Relaxed crystal structures

Ca15SnGe16O48 (Cm), relaxed in r2SCANh:
{"group": "Cm", "cell": {"a": 14.884, "b": 14.878, "c": 10.515, "beta": 134.91}, "sites": [["Ca", "2a", 0, 0, 0], ["Ca", "2a", 0.0001, 0, 0.5015], ["Ca", "2a", 0.248, 0, 0.0053], ["Ca", "2a", 0.2511, 0, 0.5089], ["Ca", "2a", 0.4992, 0, 0.5021], ["Ca", "2a", 0.5011, 0, 0.0022], ["Ca", "2a", 0.7503, 0, 0.0094], ["Ca", "4b", 0.2174, 0.2496, 0.9686], ["Ca", "4b", 0.2186, 0.2499, 0.4704], ["Ca", "4b", 0.4687, 0.2495, 0.9761], ["Ca", "4b", 0.4696, 0.2493, 0.4765], ["Sn", "2a", 0.7386, 0, 0.4943], ["Ge", "4b", 0.2339, 0.1249, 0.2386], ["Ge", "4b", 0.2341, 0.1248, 0.7383], ["Ge", "4b", 0.2354, 0.3738, 0.2382], ["Ge", "4b", 0.2351, 0.3744, 0.7415], ["Ge", "4b", 0.4821, 0.1259, 0.2368], ["Ge", "4b", 0.4844, 0.1253, 0.7391], ["Ge", "4b", 0.4844, 0.3749, 0.7388], ["Ge", "4b", 0.4845, 0.3752, 0.2385], ["O", "2a", 0.2279, 0, 0.2654], ["O", "2a", 0.2287, 0, 0.7653], ["O", "2a", 0.4795, 0, 0.2031], ["O", "2a", 0.4797, 0, 0.7026], ["O", "2a", 0.7287, 0, 0.7656], ["O", "2a", 0.7306, 0, 0.2579], ["O", "2a", 0.9788, 0, 0.1997], ["O", "2a", 0.9871, 0, 0.7096], ["O", "4b", 0.0923, 0.1425, 0.2044], ["O", "4b", 0.0932, 0.1424, 0.7054], ["O", "4b", 0.0928, 0.358, 0.7062], ["O", "4b", 0.0938, 0.3591, 0.2072], ["O", "4b", 0.1219, 0.3879, 0.4891], ["O", "4b", 0.1263, 0.3908, 0.9885], ["O", "4b", 0.1267, 0.1082, 0.4882], ["O", "4b", 0.1265, 0.1088, 0.989], ["O", "4b", 0.2402, 0.2494, 0.7129], ["O", "4b", 0.24, 0.2497, 0.2114], ["O", "4b", 0.3423, 0.1414, 0.4892], ["O", "4b", 0.3419, 0.358, 0.9896], ["O", "4b", 0.3425, 0.1415, 0.9894], ["O", "4b", 0.3453, 0.3558, 0.4891], ["O", "4b", 0.3751, 0.1077, 0.272], ["O", "4b", 0.3767, 0.1079, 0.7739], ["O", "4b", 0.3775, 0.3913, 0.2735], ["O", "4b", 0.3784, 0.3886, 0.7779], ["O", "4b", 0.4891, 0.2502, 0.2751], ["O", "4b", 0.4896, 0.2498, 0.7767]]}

Ca16TiGe15O48 (P-1), relaxed in r2SCANh:
{"group": "P-1", "cell": {"a": 10.506, "b": 10.52, "c": 10.525, "alpha": 60.18, "beta": 60.07, "gamma": 60.04}, "sites": [["Ca", "2i", 0.1273, 0.6419, 0.6084], ["Ca", "2i", 0.128, 0.1421, 0.1088], ["Ca", "2i", 0.1282, 0.6082, 0.1422], ["Ca", "2i", 0.1291, 0.1092, 0.6386], ["Ca", "2i", 0.371, 0.3918, 0.859], ["Ca", "2i", 0.3714, 0.8926, 0.3575], ["Ca", "2i", 0.3716, 0.358, 0.3912], ["Ca", "2i", 0.3727, 0.858, 0.8914], ["Ti", "1a", 0, 0, 0], ["Ge", "1b", 0, 0, 0.5], ["Ge", "1c", 0, 0.5, 0], ["Ge", "1d", 0.5, 0, 0], ["Ge", "1e", 0.5, 0.5, 0], ["Ge", "1f", 0.5, 0, 0.5], ["Ge", "1g", 0, 0.5, 0.5], ["Ge", "1h", 0.5, 0.5, 0.5], ["Ge", "2i", 0.2501, 0.2502, 0.2496], ["Ge", "2i", 0.2514, 0.7485, 0.251], ["Ge", "2i", 0.2509, 0.7491, 0.7486], ["Ge", "2i", 0.2515, 0.2507, 0.7489], ["O", "2i", 0.092, 0.3692, 0.8812], ["O", "2i", 0.0921, 0.87, 0.3803], ["O", "2i", 0.0928, 0.3803, 0.3695], ["O", "2i", 0.097, 0.8771, 0.8669], ["O", "2i", 0.1244, 0.1256, 0.3407], ["O", "2i", 0.1237, 0.3409, 0.6256], ["O", "2i", 0.1253, 0.6239, 0.8403], ["O", "2i", 0.1278, 0.8398, 0.1281], ["O", "2i", 0.1595, 0.3752, 0.0911], ["O", "2i", 0.1599, 0.5898, 0.3768], ["O", "2i", 0.1602, 0.8747, 0.5895], ["O", "2i", 0.1609, 0.0954, 0.8721], ["O", "2i", 0.34, 0.4102, 0.6247], ["O", "2i", 0.3404, 0.6254, 0.9095], ["O", "2i", 0.3404, 0.9097, 0.1244], ["O", "2i", 0.3408, 0.125, 0.4084], ["O", "2i", 0.3755, 0.3748, 0.1591], ["O", "2i", 0.375, 0.8759, 0.6592], ["O", "2i", 0.3758, 0.6596, 0.3751], ["O", "2i", 0.3767, 0.1597, 0.8742], ["O", "2i", 0.4076, 0.1198, 0.1304], ["O", "2i", 0.4089, 0.1318, 0.6176], ["O", "2i", 0.4088, 0.619, 0.6306], ["O", "2i", 0.4089, 0.6294, 0.12]]}

Ca15PbGe16O48 (Cm), relaxed in r2SCANh:
{"group": "Cm", "cell": {"a": 14.895, "b": 14.886, "c": 10.522, "beta": 134.93}, "sites": [["Ca", "2a", 0, 0, 0], ["Ca", "2a", 0, 0, 0.4995], ["Ca", "2a", 0.2481, 0, 0.5047], ["Ca", "2a", 0.2516, 0, 0.0089], ["Ca", "2a", 0.4987, 0, 0.0008], ["Ca", "2a", 0.5018, 0, 0.5027], ["Ca", "2a", 0.75, 0, 0.5084], ["Ca", "4b", 0.2181, 0.2497, 0.4685], ["Ca", "4b", 0.2186, 0.2499, 0.9699], ["Ca", "4b", 0.469, 0.2492, 0.4762], ["Ca", "4b", 0.4702, 0.2488, 0.9753], ["Pb", "2a", 0.7416, 0, 0.9962], ["Ge", "4b", 0.2344, 0.1247, 0.2379], ["Ge", "4b", 0.2338, 0.1249, 0.7379], ["Ge", "4b", 0.2346, 0.3741, 0.2406], ["Ge", "4b", 0.2358, 0.3736, 0.7373], ["Ge", "4b", 0.482, 0.1259, 0.7363], ["Ge", "4b", 0.4845, 0.1253, 0.2387], ["Ge", "4b", 0.4852, 0.3743, 0.2387], ["Ge", "4b", 0.4847, 0.3752, 0.7376], ["O", "2a", 0.2281, 0, 0.2639], ["O", "2a", 0.2278, 0, 0.7649], ["O", "2a", 0.4787, 0, 0.7027], ["O", "2a", 0.4802, 0, 0.2022], ["O", "2a", 0.7273, 0, 0.2628], ["O", "2a", 0.7321, 0, 0.7552], ["O", "2a", 0.979, 0, 0.6993], ["O", "2a", 0.9864, 0, 0.2076], ["O", "4b", 0.0923, 0.1424, 0.7035], ["O", "4b", 0.0931, 0.3574, 0.2069], ["O", "4b", 0.0936, 0.1427, 0.205], ["O", "4b", 0.0945, 0.3599, 0.7075], ["O", "4b", 0.1197, 0.3851, 0.9884], ["O", "4b", 0.1262, 0.1086, 0.488], ["O", "4b", 0.1264, 0.3905, 0.4879], ["O", "4b", 0.127, 0.1085, 0.9876], ["O", "4b", 0.2397, 0.2496, 0.7105], ["O", "4b", 0.2414, 0.2491, 0.2138], ["O", "4b", 0.3424, 0.1415, 0.9888], ["O", "4b", 0.3419, 0.3586, 0.4884], ["O", "4b", 0.3428, 0.141, 0.4889], ["O", "4b", 0.3459, 0.3555, 0.9885], ["O", "4b", 0.3743, 0.1078, 0.7705], ["O", "4b", 0.3769, 0.1075, 0.2736], ["O", "4b", 0.3777, 0.389, 0.2757], ["O", "4b", 0.3779, 0.3908, 0.7728], ["O", "4b", 0.4881, 0.2504, 0.7719], ["O", "4b", 0.4897, 0.2499, 0.2767]]}

Ca15CdGe16O48 (Cm), relaxed in r2SCANh:
{"group": "Cm", "cell": {"a": 14.858, "b": 14.851, "c": 10.484, "beta": 134.88}, "sites": [["Ca", "2a", 0, 0, 0], ["Ca", "2a", 0.0001, 0, 0.501], ["Ca", "2a", 0.2495, 0, 0.494], ["Ca", "2a", 0.2505, 0, 0.9947], ["Ca", "2a", 0.4998, 0, 0.5012], ["Ca", "2a", 0.5006, 0, 0.0009], ["Ca", "2a", 0.7509, 0, 0.9946], ["Ca", "4b", 0.2163, 0.2493, 0.4668], ["Ca", "4b", 0.2163, 0.2499, 0.9673], ["Ca", "4b", 0.466, 0.2504, 0.4604], ["Ca", "4b", 0.4667, 0.2502, 0.96], ["Cd", "2a", 0.7472, 0, 0.4926], ["Ge", "4b", 0.2331, 0.125, 0.2304], ["Ge", "4b", 0.2332, 0.3744, 0.7296], ["Ge", "4b", 0.2335, 0.125, 0.7313], ["Ge", "4b", 0.2342, 0.3755, 0.2315], ["Ge", "4b", 0.4823, 0.3748, 0.7293], ["Ge", "4b", 0.4834, 0.1247, 0.2318], ["Ge", "4b", 0.4835, 0.1248, 0.7309], ["Ge", "4b", 0.4833, 0.3749, 0.2303], ["O", "2a", 0.2283, 0, 0.1929], ["O", "2a", 0.2283, 0, 0.6934], ["O", "2a", 0.4742, 0, 0.2563], ["O", "2a", 0.4772, 0, 0.7571], ["O", "2a", 0.728, 0, 0.6871], ["O", "2a", 0.7296, 0, 0.1923], ["O", "2a", 0.9717, 0, 0.7509], ["O", "2a", 0.9779, 0, 0.258], ["O", "4b", 0.0903, 0.357, 0.4812], ["O", "4b", 0.0906, 0.1409, 0.9804], ["O", "4b", 0.0912, 0.1419, 0.4812], ["O", "4b", 0.0909, 0.3588, 0.9821], ["O", "4b", 0.1254, 0.1077, 0.2652], ["O", "4b", 0.1257, 0.1073, 0.7664], ["O", "4b", 0.1258, 0.3931, 0.7652], ["O", "4b", 0.1284, 0.3947, 0.2712], ["O", "4b", 0.2368, 0.2503, 0.2668], ["O", "4b", 0.2385, 0.2496, 0.7697], ["O", "4b", 0.3412, 0.1419, 0.6961], ["O", "4b", 0.3408, 0.1428, 0.1958], ["O", "4b", 0.341, 0.3575, 0.1947], ["O", "4b", 0.342, 0.3549, 0.6974], ["O", "4b", 0.3753, 0.1084, 0.4801], ["O", "4b", 0.3752, 0.3925, 0.9792], ["O", "4b", 0.3768, 0.108, 0.9816], ["O", "4b", 0.3778, 0.3898, 0.48], ["O", "4b", 0.4905, 0.2495, 0.7052], ["O", "4b", 0.4899, 0.2496, 0.2035]]}

BaCa15Ge16O48 (Cm), relaxed in r2SCANh:
{"group": "Cm", "cell": {"a": 14.915, "b": 14.906, "c": 10.538, "beta": 134.94}, "sites": [["Ba", "2a", 0, 0, 0], ["Ca", "2a", 0.0102, 0, 0.5058], ["Ca", "2a", 0.2611, 0, 0.016], ["Ca", "2a", 0.2611, 0, 0.5162], ["Ca", "2a", 0.5079, 0, 0.506], ["Ca", "2a", 0.5132, 0, 0.0098], ["Ca", "2a", 0.7576, 0, 0.5085], ["Ca", "2a", 0.7633, 0, 0.0168], ["Ca", "4b", 0.2311, 0.2512, 0.9778], ["Ca", "4b", 0.2327, 0.2519, 0.4832], ["Ca", "4b", 0.4802, 0.2494, 0.9828], ["Ca", "4b", 0.4799, 0.2497, 0.4838], ["Ge", "4b", 0.2419, 0.3737, 0.741], ["Ge", "4b", 0.2459, 0.1246, 0.7476], ["Ge", "4b", 0.2459, 0.3744, 0.2455], ["Ge", "4b", 0.2472, 0.1261, 0.2482], ["Ge", "4b", 0.4947, 0.1249, 0.2446], ["Ge", "4b", 0.4954, 0.3734, 0.7428], ["Ge", "4b", 0.4958, 0.1247, 0.7466], ["Ge", "4b", 0.498, 0.3733, 0.2519], ["O", "2a", 0.2403, 0, 0.774], ["O", "2a", 0.2502, 0, 0.2836], ["O", "2a", 0.4888, 0, 0.2055], ["O", "2a", 0.4888, 0, 0.7079], ["O", "2a", 0.7389, 0, 0.7669], ["O", "2a", 0.7423, 0, 0.2737], ["O", "2a", 0.9864, 0, 0.7073], ["O", "2a", 0.9957, 0, 0.2338], ["O", "4b", 0.0003, 0.2505, 0.2834], ["O", "4b", 0.0041, 0.2515, 0.7851], ["O", "4b", 0.1027, 0.1405, 0.7104], ["O", "4b", 0.1038, 0.3589, 0.2117], ["O", "4b", 0.1043, 0.3595, 0.7125], ["O", "4b", 0.1087, 0.1454, 0.2218], ["O", "4b", 0.1339, 0.392, 0.492], ["O", "4b", 0.1384, 0.3927, 0.9959], ["O", "4b", 0.1389, 0.1118, 0.9949], ["O", "4b", 0.1402, 0.1103, 0.5002], ["O", "4b", 0.2478, 0.2493, 0.7205], ["O", "4b", 0.2508, 0.2501, 0.2176], ["O", "4b", 0.3535, 0.1424, 0.9965], ["O", "4b", 0.3549, 0.3569, 0.4936], ["O", "4b", 0.3556, 0.1432, 0.4983], ["O", "4b", 0.3571, 0.3616, 0.9969], ["O", "4b", 0.3769, 0.3807, 0.7585], ["O", "4b", 0.3871, 0.1087, 0.2792], ["O", "4b", 0.3875, 0.3896, 0.2799], ["O", "4b", 0.3885, 0.109, 0.7826]]}
